Relaxed structures from a DFT study of Sc on Si's site at the extrinsic stacking fault on (111) in Si (Fd-3m)

They can include metastable forms, forms that only their symmetry keeps from distorting, and reference structures, such as a clean host or a free molecule. Many lattices were held, and may come from another functional. Learned potentials proposed many of the starting structures, and made any amorphous part.

A periodic cell with the fault and a point defect at one site (1 Sc and 239 Si atoms, charge -1), relaxed in r2SCAN:
240
Lattice="11.54 -6.6626 0 0 13.3252 0 0 0 31.4439" pbc="T T T"
Si 9.614 -3.332 2.334
Si 0.004 0.001 2.324
Si 3.845 -0.001 2.336
Si 7.686 0.001 2.324
Si 11.538 -0.001 2.334
Si 1.922 3.329 2.336
Si 5.768 3.329 2.337
Si 9.616 3.33 2.335
Si 3.845 6.655 2.324
Si 7.693 6.661 2.334
Si 1.922 9.991 2.334
Si 5.769 9.991 2.335
Si 11.538 -4.444 3.118
Si 5.769 -1.112 3.118
Si 9.607 -1.107 3.107
Si 3.845 2.219 3.126
Si 7.692 2.219 3.118
Si 11.539 2.219 3.122
Si 1.922 5.551 3.118
Si 5.768 5.551 3.118
Si 9.624 5.556 3.107
Si 3.845 8.872 3.107
Si 7.692 8.882 3.122
Si 1.921 12.213 3.118
Si 11.538 -4.441 5.472
Si 5.767 -1.113 5.472
Si 9.6 -1.103 5.456
Si 3.844 2.219 5.482
Si 7.691 2.221 5.472
Si 11.538 2.219 5.477
Si 1.92 5.55 5.472
Si 5.77 5.55 5.472
Si 9.63 5.559 5.455
Si 3.845 8.865 5.456
Si 7.692 8.882 5.477
Si 1.923 12.212 5.472
Si 11.519 -2.211 6.228
Si 7.712 4.452 6.228
Si 3.845 11.08 6.229
Si 9.617 -5.552 6.26
Si 7.689 -2.221 6.26
Si 1.92 1.108 6.266
Si 5.77 1.108 6.265
Si 9.612 1.111 6.26
Si 3.845 4.442 6.265
Si 1.922 7.769 6.26
Si 5.769 7.768 6.26
Si 0.001 11.104 6.26
Si 7.69 -2.222 8.618
Si 11.52 -2.212 8.571
Si 1.922 1.109 8.621
Si 5.767 1.109 8.621
Si 9.614 1.11 8.618
Si 3.844 4.44 8.621
Si 7.71 4.451 8.57
Si 1.921 7.771 8.618
Si 5.769 7.771 8.618
Si 9.615 7.772 8.618
Si -0.001 11.103 8.618
Si 3.845 11.082 8.572
Si 9.615 -3.33 9.4
Si 3.845 -0.042 9.361
Si 7.691 -0.001 9.406
Si 11.536 -0.003 9.4
Si 9.614 3.333 9.4
Si 1.885 3.35 9.36
Si 5.805 3.351 9.357
Si 3.845 6.661 9.405
Si 7.694 6.66 9.4
Si 11.538 6.661 9.406
Si 1.924 9.991 9.4
Si 5.766 9.991 9.4
Si 3.844 -0.208 11.675
Si 1.737 3.434 11.673
Si 5.956 3.438 11.67
Si 9.582 -3.328 11.76
Si 0.002 0.001 11.762
Si 7.685 0.001 11.762
Si 11.517 0.026 11.76
Si 9.648 3.334 11.76
Si 3.844 6.654 11.762
Si 7.712 6.688 11.76
Si 1.91 9.962 11.76
Si 5.78 9.961 11.76
Si 11.49 -4.432 12.538
Si 5.78 -1.159 12.537
Si 9.611 -1.109 12.54
Si 7.74 2.232 12.537
Si 1.886 5.585 12.537
Si 5.803 5.586 12.537
Si 9.617 5.553 12.54
Si -0.001 8.883 12.544
Si 3.845 8.877 12.54
Si 7.691 8.883 12.544
Si 1.908 12.167 12.537
Sc 3.849 2.227 12.581
Si 1.929 -1.113 14.917
Si 5.76 -1.113 14.917
Si 9.613 -1.112 14.917
Si 0.001 2.227 14.917
Si 7.688 2.227 14.917
Si 11.538 2.219 14.92
Si 1.917 5.544 14.917
Si 5.773 5.544 14.917
Si 9.616 5.551 14.916
Si 3.844 8.881 14.917
Si 7.691 8.882 14.92
Si 3.844 2.218 15.176
Si 9.616 -3.333 15.708
Si 0.001 0 15.699
Si 7.688 0 15.699
Si 11.538 -0.004 15.708
Si 9.613 3.33 15.708
Si 3.844 6.658 15.699
Si 7.691 6.659 15.708
Si 1.922 9.993 15.709
Si 5.766 9.993 15.708
Si 3.844 -0.027 15.762
Si 1.9 3.342 15.762
Si 5.788 3.341 15.762
Si 9.613 -3.328 18.063
Si 0.001 0 18.055
Si 3.845 -0.037 18.097
Si 7.689 0 18.055
Si 11.534 -0.002 18.063
Si 1.891 3.348 18.097
Si 5.799 3.348 18.097
Si 9.617 3.334 18.063
Si 3.845 6.658 18.055
Si 7.696 6.661 18.063
Si 1.924 9.989 18.063
Si 5.766 9.989 18.063
Si 9.617 -5.55 18.846
Si 7.687 -2.222 18.846
Si 1.922 1.109 18.848
Si 5.767 1.109 18.849
Si 9.612 1.112 18.846
Si 3.845 4.439 18.849
Si 1.92 7.768 18.846
Si 5.77 7.768 18.846
Si 0.002 11.103 18.846
Si 11.518 -2.211 18.882
Si 7.711 4.452 18.882
Si 3.845 11.079 18.882
Si 9.616 -5.552 21.221
Si 7.689 -2.222 21.222
Si 11.527 -2.216 21.245
Si 1.92 1.108 21.222
Si 5.77 1.108 21.222
Si 9.613 1.111 21.222
Si 3.845 4.442 21.222
Si 7.703 4.447 21.245
Si 1.921 7.769 21.221
Si 5.769 7.769 21.222
Si 0.001 11.103 21.222
Si 3.845 11.09 21.246
Si 9.608 -3.334 22.019
Si 3.845 -0.004 22.011
Si 7.692 -0.001 22.012
Si 11.536 0.005 22.019
Si 1.92 3.331 22.01
Si 5.77 3.331 22.011
Si 9.622 3.329 22.019
Si 3.845 6.661 22.012
Si 7.694 6.668 22.019
Si 11.538 6.661 22.012
Si 1.917 9.987 22.019
Si 5.773 9.987 22.019
Si 9.611 -3.334 24.369
Si 3.845 -0.002 24.362
Si 7.692 -0.002 24.364
Si 11.538 0.002 24.369
Si 1.922 3.33 24.362
Si 5.769 3.33 24.362
Si 9.619 3.328 24.369
Si 3.845 6.662 24.364
Si 7.692 6.665 24.369
Si 11.538 6.661 24.364
Si 1.919 9.99 24.369
Si 5.771 9.99 24.369
Si 11.538 -4.443 25.147
Si 5.768 -1.112 25.147
Si 9.615 -1.112 25.149
Si 3.845 2.22 25.145
Si 7.692 2.22 25.147
Si 1.922 5.551 25.147
Si 5.769 5.551 25.147
Si 9.615 5.551 25.15
Si 3.845 8.882 25.15
Si 1.922 12.213 25.147
Si 11.539 2.219 25.158
Si 7.692 8.882 25.158
Si 5.768 -1.112 27.501
Si 9.615 -1.112 27.503
Si -0.001 2.219 27.501
Si 3.845 2.219 27.497
Si 7.692 2.219 27.501
Si 11.539 2.219 27.507
Si 1.922 5.55 27.501
Si 5.769 5.55 27.501
Si 9.615 5.551 27.503
Si 3.845 8.882 27.503
Si 7.692 8.882 27.507
Si 1.922 12.213 27.501
Si 7.692 -2.222 28.287
Si 1.924 1.11 28.283
Si 5.767 1.11 28.284
Si 9.615 1.109 28.287
Si -0.001 4.44 28.287
Si 3.846 4.439 28.284
Si 7.692 4.44 28.287
Si 1.923 7.771 28.287
Si 5.768 7.771 28.287
Si 9.616 7.772 28.287
Si -0.001 11.104 28.287
Si 3.845 11.103 28.287
Si 7.692 -2.222 30.639
Si 1.924 1.11 30.636
Si 5.767 1.11 30.636
Si 9.615 1.109 30.64
Si -0.001 4.44 30.641
Si 3.846 4.437 30.636
Si 7.692 4.44 30.641
Si 1.922 7.771 30.639
Si 5.769 7.771 30.64
Si 9.616 7.772 30.639
Si -0.001 11.103 30.639
Si 3.845 11.103 30.641
Si 9.615 -3.333 31.425
Si 0.002 0 31.418
Si 3.846 -0.001 31.426
Si 7.689 0 31.418
Si 1.923 3.329 31.426
Si 5.769 3.329 31.426
Si 9.616 3.33 31.425
Si -0.001 6.661 31.425
Si 3.846 6.657 31.418
Si 7.692 6.661 31.425
Si 1.922 9.992 31.425
Si 5.769 9.992 31.425

A periodic cell with the fault and a point defect at one site (1 Sc and 239 Si atoms, charge -1), relaxed in r2SCAN:
240
Lattice="11.54 -6.6626 0 0 13.3252 0 0 0 31.4439" pbc="T T T"
Si 5.775 -3.335 2.347
Si 9.62 -3.335 2.346
Si 0 -0.001 2.348
Si 3.842 -0.002 2.347
Si 7.693 -0.001 2.342
Si 1.92 3.327 2.346
Si 5.764 3.328 2.347
Si 9.618 3.335 2.346
Si 0 6.668 2.347
Si 3.847 6.662 2.342
Si 7.698 6.661 2.347
Si 1.922 9.998 2.347
Si 7.7 -4.446 3.14
Si 1.92 -1.109 3.144
Si 5.769 -1.111 3.126
Si 9.618 -1.112 3.126
Si 0 2.217 3.144
Si 3.84 2.217 3.14
Si 7.694 2.222 3.126
Si 1.922 5.551 3.126
Si 5.772 5.551 3.126
Si 9.62 5.554 3.144
Si 0 8.891 3.14
Si 3.846 8.885 3.126
Si 7.71 -4.452 5.5
Si 1.913 -1.105 5.504
Si 5.767 -1.111 5.48
Si 9.619 -1.113 5.48
Si 0 2.209 5.504
Si 3.829 2.21 5.5
Si 7.694 2.223 5.48
Si 1.921 5.549 5.48
Si 5.773 5.551 5.48
Si 9.626 5.557 5.504
Si 0 8.903 5.5
Si 3.846 8.886 5.48
Si 9.628 -5.559 6.329
Si 3.843 -2.219 6.271
Si 7.691 -2.222 6.259
Si 1.912 1.104 6.329
Si 5.77 1.113 6.259
Si 9.619 1.109 6.259
Si 0 4.437 6.271
Si 3.849 4.44 6.259
Si 7.697 4.443 6.271
Si 1.921 7.772 6.259
Si 5.77 7.775 6.259
Si 0 11.117 6.329
Si 3.845 -2.221 8.627
Si 7.695 -2.222 8.61
Si 5.768 1.109 8.61
Si 9.617 1.112 8.61
Si 0 4.44 8.627
Si 3.845 4.44 8.61
Si 7.694 4.442 8.627
Si 1.923 7.775 8.61
Si 5.772 7.772 8.61
Si 9.693 -5.597 8.701
Si 1.847 1.066 8.701
Si 0 11.192 8.701
Si 5.773 -3.333 9.396
Si 9.611 -3.341 9.391
Si 3.841 0.009 9.391
Si 7.693 0 9.39
Si 1.929 3.322 9.391
Si 5.767 3.329 9.396
Si 9.627 3.331 9.39
Si 0 6.665 9.396
Si 3.847 6.662 9.39
Si 7.698 6.672 9.391
Si 1.912 9.993 9.391
Si 0 0 9.771
Si 9.559 -3.244 11.736
Si 3.951 0.005 11.737
Si 7.693 0 11.741
Si 9.57 3.238 11.736
Si 1.98 3.418 11.736
Si 3.846 6.662 11.741
Si 7.589 6.668 11.736
Si 1.971 9.9 11.737
Si 5.772 -3.333 11.752
Si 5.768 3.33 11.752
Si 0 6.665 11.752
Si 7.694 -4.442 12.537
Si 2.205 -1.273 12.511
Si 5.825 -1.121 12.535
Si 9.597 -1.057 12.535
Si 3.847 2.221 12.537
Si 7.657 2.178 12.535
Si 0 2.547 12.513
Si 9.333 5.388 12.513
Si 5.714 5.542 12.535
Si 1.942 5.605 12.535
Si 3.883 8.839 12.535
Si 0 8.883 12.537
Sc -0.001 0 12.657
Si 7.69 -4.44 14.909
Si 1.985 -1.147 14.857
Si 5.777 -1.11 14.906
Si 9.613 -1.106 14.905
Si 3.85 2.222 14.909
Si 7.691 2.215 14.905
Si 0 2.292 14.857
Si 9.555 5.516 14.858
Si 1.927 5.557 14.905
Si 5.764 5.552 14.905
Si 0 8.879 14.909
Si 3.849 8.877 14.906
Si 0 -0.001 15.602
Si 5.767 -3.33 15.697
Si 9.61 -3.328 15.697
Si 3.853 0.003 15.697
Si 7.693 0 15.704
Si 1.929 3.335 15.697
Si 5.772 3.332 15.697
Si 9.616 3.323 15.697
Si 0 6.659 15.696
Si 3.847 6.662 15.704
Si 7.686 6.665 15.697
Si 1.923 9.986 15.697
Si 5.77 -3.332 18.049
Si 9.613 -3.327 18.046
Si 0 0 17.987
Si 3.853 0.001 18.046
Si 1.928 3.335 18.046
Si 5.771 3.331 18.049
Si 9.615 3.325 18.046
Si 0 6.661 18.049
Si 7.687 6.664 18.046
Si 1.926 9.987 18.046
Si 7.694 0 18.054
Si 3.847 6.662 18.054
Si 9.62 -5.555 18.813
Si 3.846 -2.221 18.835
Si 7.691 -2.221 18.842
Si 1.92 1.108 18.813
Si 5.772 1.112 18.842
Si 9.618 1.107 18.842
Si 0 4.44 18.835
Si 3.85 4.442 18.842
Si 7.694 4.441 18.835
Si 1.923 7.77 18.842
Si 5.768 7.775 18.842
Si 0 11.108 18.813
Si 9.622 -5.556 21.195
Si 3.847 -2.222 21.21
Si 7.693 -2.221 21.215
Si 1.918 1.107 21.196
Si 5.771 1.111 21.215
Si 9.618 1.109 21.215
Si 0 4.441 21.21
Si 3.848 4.441 21.215
Si 7.693 4.441 21.21
Si 1.923 7.772 21.215
Si 5.77 7.773 21.215
Si 0 11.11 21.195
Si 5.77 -3.331 22.005
Si 9.618 -3.335 21.996
Si 0 0 21.998
Si 3.844 0.001 21.997
Si 7.694 0 22.006
Si 1.923 3.327 21.996
Si 5.771 3.331 22.005
Si 9.62 3.333 21.996
Si 0.001 6.661 22.005
Si 3.847 6.662 22.006
Si 7.697 6.663 21.996
Si 1.921 9.996 21.997
Si 5.769 -3.331 24.358
Si 9.617 -3.334 24.353
Si 0 -0.001 24.354
Si 3.845 0 24.353
Si 7.694 -0.001 24.359
Si 1.923 3.328 24.353
Si 5.771 3.331 24.358
Si 9.619 3.332 24.353
Si 0 6.661 24.358
Si 3.847 6.662 24.359
Si 7.696 6.663 24.353
Si 1.922 9.995 24.353
Si 7.694 -4.442 25.143
Si 1.923 -1.111 25.143
Si 5.768 -1.11 25.143
Si 9.617 -1.113 25.143
Si 0 2.22 25.143
Si 3.847 2.22 25.143
Si 7.696 2.221 25.143
Si 1.924 5.549 25.143
Si 5.772 5.553 25.143
Si 9.617 5.552 25.143
Si 0 8.883 25.143
Si 3.845 8.884 25.143
Si 7.694 -4.443 27.499
Si 1.924 -1.111 27.5
Si 5.769 -1.111 27.5
Si 9.617 -1.112 27.5
Si 0 2.22 27.5
Si 3.846 2.22 27.499
Si 7.694 2.221 27.5
Si 1.923 5.551 27.5
Si 5.771 5.552 27.5
Si 9.617 5.551 27.5
Si 0 8.884 27.499
Si 3.846 8.884 27.5
Si 9.617 -5.553 28.287
Si 3.847 -2.221 28.289
Si 7.694 -2.222 28.287
Si 1.923 1.11 28.287
Si 5.77 1.11 28.287
Si 9.617 1.11 28.287
Si 0 4.441 28.289
Si 3.847 4.441 28.287
Si 7.694 4.441 28.289
Si 1.923 7.773 28.287
Si 5.771 7.773 28.287
Si 0 11.104 28.287
Si 9.618 -5.553 30.644
Si 3.848 -2.222 30.646
Si 7.695 -2.222 30.644
Si 1.922 1.109 30.644
Si 5.769 1.109 30.644
Si 9.617 1.111 30.644
Si 0 4.442 30.646
Si 3.846 4.44 30.644
Si 7.693 4.441 30.646
Si 1.923 7.774 30.644
Si 5.772 7.772 30.644
Si 0 11.105 30.644
Si 5.773 -3.333 31.434
Si 9.618 -3.333 31.433
Si 0 0 31.434
Si 3.845 -0.001 31.433
Si 7.694 -0.001 31.43
Si 1.922 3.329 31.433
Si 5.768 3.33 31.434
Si 9.618 3.333 31.433
Si 0 6.665 31.434
Si 3.847 6.662 31.43
Si 7.696 6.662 31.433
Si 1.923 9.995 31.433

A periodic cell with the fault and a point defect at one site (1 Sc and 239 Si atoms, charge -1), relaxed in r2SCAN:
240
Lattice="11.54 -6.6626 0 0 13.3252 0 0 0 31.4439" pbc="T T T"
Si 9.616 -3.334 2.336
Si 3.846 -0.002 2.336
Si 7.693 -0.002 2.34
Si 1.923 3.329 2.336
Si 5.777 3.333 2.328
Si 9.617 3.329 2.336
Si 0 6.652 2.328
Si 3.846 6.66 2.34
Si 7.693 6.66 2.336
Si 1.923 9.992 2.336
Si 5.763 9.996 2.328
Si 0 13.323 2.343
Si 5.769 -1.112 3.123
Si 9.617 -1.114 3.123
Si 0 2.22 3.127
Si 3.856 2.224 3.105
Si 7.694 2.22 3.123
Si 1.923 5.548 3.123
Si 9.616 5.549 3.127
Si 5.771 5.551 3.123
Si 0 8.871 3.105
Si 3.845 8.882 3.123
Si 7.684 8.887 3.105
Si 1.924 12.212 3.127
Si 5.768 -1.111 5.479
Si 9.616 -1.115 5.479
Si 0 2.217 5.482
Si 3.859 2.226 5.452
Si 7.695 2.22 5.479
Si 1.923 5.548 5.479
Si 5.771 5.551 5.479
Si 9.618 5.551 5.482
Si 0 8.866 5.452
Si 3.845 8.882 5.479
Si 7.68 8.889 5.452
Si 1.922 12.213 5.482
Si 1.947 1.122 6.243
Si 9.593 7.785 6.243
Si 0 11.075 6.243
Si 7.691 -2.224 6.26
Si 5.77 1.111 6.26
Si 9.619 1.107 6.26
Si 0 4.439 6.268
Si 3.849 4.438 6.26
Si 7.694 4.44 6.268
Si 1.921 7.769 6.26
Si 5.77 7.774 6.26
Si 3.846 11.103 6.268
Si 7.697 -2.226 8.617
Si 1.931 1.113 8.585
Si 5.766 1.107 8.617
Si 9.617 1.113 8.617
Si 0 4.441 8.626
Si 3.843 4.437 8.617
Si 7.692 4.439 8.626
Si 1.923 7.775 8.617
Si 5.774 7.769 8.617
Si 9.608 7.776 8.585
Si 0 11.093 8.585
Si 3.848 11.101 8.626
Si 0 13.323 9.25
Si 9.618 -3.337 9.407
Si 3.843 -0.001 9.406
Si 7.693 -0.002 9.394
Si 1.922 3.325 9.407
Si 5.766 3.327 9.407
Si 9.619 3.332 9.406
Si 0 6.665 9.407
Si 3.847 6.66 9.394
Si 7.697 6.661 9.406
Si 1.921 9.995 9.406
Si 5.774 9.989 9.407
Si 7.693 -0.002 11.747
Si 3.847 6.66 11.747
Si 9.593 -3.279 11.765
Si 3.905 -0.009 11.765
Si 5.767 3.327 11.764
Si 9.582 3.281 11.765
Si 1.947 3.383 11.765
Si 0 6.664 11.764
Si 7.635 6.653 11.765
Si 1.959 9.943 11.765
Si 5.774 9.99 11.764
Sc 0 13.323 11.876
Si 5.811 -1.116 12.538
Si 9.599 -1.076 12.538
Si 7.67 2.185 12.538
Si 5.729 5.547 12.538
Si 1.941 5.587 12.538
Si 3.87 8.847 12.538
Si 3.843 2.217 12.551
Si 0 2.483 12.635
Si 9.388 5.418 12.633
Si 0 8.885 12.551
Si 7.697 8.879 12.551
Si 2.152 12.08 12.633
Si 5.774 -1.112 14.914
Si 9.615 -1.109 14.915
Si 3.843 2.217 14.927
Si 7.692 2.215 14.914
Si 1.926 5.553 14.915
Si 5.766 5.55 14.914
Si 0 8.885 14.927
Si 3.849 8.878 14.915
Si 7.697 8.879 14.927
Si 0 2.258 14.955
Si 9.583 5.53 14.954
Si 1.958 12.193 14.954
Si 9.609 -3.323 15.729
Si 3.859 -0.001 15.729
Si 7.693 -0.002 15.71
Si 1.931 3.34 15.729
Si 5.77 3.329 15.705
Si 9.612 3.317 15.729
Si 0 6.661 15.705
Si 3.847 6.66 15.71
Si 7.681 6.662 15.729
Si 1.929 9.98 15.729
Si 5.771 9.992 15.705
Si 0 13.323 15.677
Si 0.001 13.323 18.039
Si 9.608 -3.327 18.074
Si 3.857 0.003 18.074
Si 7.694 -0.002 18.063
Si 1.933 3.335 18.074
Si 5.773 3.33 18.06
Si 9.617 3.318 18.074
Si 0.001 6.658 18.06
Si 3.847 6.66 18.063
Si 7.684 6.665 18.074
Si 1.925 9.981 18.074
Si 5.769 9.993 18.06
Si 1.922 1.107 18.844
Si 9.618 7.77 18.844
Si 0 11.104 18.844
Si 7.686 -2.22 18.858
Si 5.777 1.113 18.858
Si 9.618 1.1 18.858
Si 0 4.44 18.852
Si 3.855 4.443 18.858
Si 7.694 4.439 18.851
Si 1.923 7.763 18.858
Si 5.764 7.775 18.858
Si 3.847 11.102 18.851
Si 7.69 -2.222 21.229
Si 1.923 1.108 21.218
Si 5.774 1.11 21.229
Si 9.617 1.104 21.229
Si 0 4.44 21.224
Si 3.851 4.441 21.229
Si 7.693 4.439 21.224
Si 1.923 7.767 21.229
Si 5.767 7.773 21.229
Si 9.618 7.77 21.218
Si 0 11.103 21.218
Si 3.847 11.101 21.224
Si 9.616 -3.334 22.011
Si 3.847 -0.001 22.01
Si 7.694 -0.003 22.019
Si 1.925 3.328 22.011
Si 5.772 3.33 22.018
Si 9.618 3.329 22.01
Si 0 6.658 22.018
Si 3.847 6.66 22.019
Si 7.694 6.661 22.01
Si 1.923 9.991 22.01
Si 5.769 9.992 22.018
Si 0.001 13.323 22.009
Si 9.617 -3.335 24.363
Si 3.846 -0.002 24.363
Si 7.693 -0.003 24.369
Si 1.924 3.328 24.363
Si 5.771 3.329 24.368
Si 9.617 3.329 24.363
Si 0 6.659 24.368
Si 3.847 6.66 24.369
Si 7.694 6.66 24.363
Si 1.923 9.991 24.363
Si 5.769 9.991 24.368
Si 0 13.323 24.36
Si 5.769 -1.112 25.15
Si 0 2.217 25.147
Si 3.847 2.218 25.149
Si 7.695 2.219 25.15
Si 9.618 5.55 25.147
Si 0 8.881 25.149
Si 7.694 8.881 25.15
Si 1.923 12.213 25.147
Si 9.617 -1.114 25.15
Si 1.924 5.548 25.15
Si 5.771 5.55 25.15
Si 3.846 8.881 25.15
Si 5.769 -1.113 27.503
Si 9.616 -1.114 27.503
Si 0 2.217 27.5
Si 3.846 2.218 27.503
Si 7.694 2.218 27.503
Si 1.923 5.549 27.503
Si 5.77 5.55 27.503
Si 9.618 5.55 27.5
Si 0 8.881 27.503
Si 3.846 8.881 27.503
Si 7.694 8.881 27.503
Si 1.922 12.213 27.5
Si 7.693 -2.223 28.288
Si 1.923 1.107 28.288
Si 5.77 1.108 28.288
Si 9.617 1.107 28.288
Si 0 4.437 28.284
Si 3.847 4.439 28.288
Si 7.695 4.44 28.284
Si 1.923 7.77 28.288
Si 5.77 7.771 28.288
Si 9.617 7.77 28.288
Si 0 11.102 28.288
Si 3.845 11.103 28.284
Si 7.693 -2.223 30.642
Si 1.922 1.108 30.642
Si 5.77 1.108 30.642
Si 9.616 1.107 30.642
Si 0 4.436 30.636
Si 3.847 4.44 30.642
Si 7.696 4.441 30.636
Si 1.923 7.77 30.642
Si 5.769 7.771 30.642
Si 9.617 7.77 30.642
Si 0 11.103 30.642
Si 3.844 11.104 30.636
Si 9.617 -3.334 31.426
Si 3.846 -0.003 31.426
Si 7.693 -0.002 31.428
Si 1.923 3.329 31.426
Si 5.774 3.332 31.42
Si 9.616 3.329 31.426
Si 0 6.655 31.42
Si 3.847 6.66 31.429
Si 7.693 6.66 31.426
Si 1.924 9.992 31.426
Si 5.765 9.994 31.42
Si 0 13.323 31.431
